Relaxed crystal structures

NaLiBe2As2 (P4/nmm), relaxed in r2SCAN+rVV10:
{"group": "P4/nmm", "origin": 2, "cell": {"a": 3.806, "c": 12.991}, "sites": [["Be", "4f", 0.75, 0.25, 0.2356], ["As", "2c", 0.25, 0.25, 0.869], ["As", "2c", 0.25, 0.25, 0.3391], ["Na", "2c", 0.25, 0.25, 0.5781], ["Li", "2c", 0.25, 0.25, 0.0711]]}

NaLiBe2As2 (P4/nmm), relaxed in r2SCAN:
{"group": "P4/nmm", "origin": 2, "cell": {"a": 3.816, "c": 13.054}, "sites": [["Be", "4f", 0.75, 0.25, 0.2353], ["As", "2c", 0.25, 0.25, 0.8686], ["As", "2c", 0.25, 0.25, 0.3382], ["Na", "2c", 0.25, 0.25, 0.5788], ["Li", "2c", 0.25, 0.25, 0.0708]]}
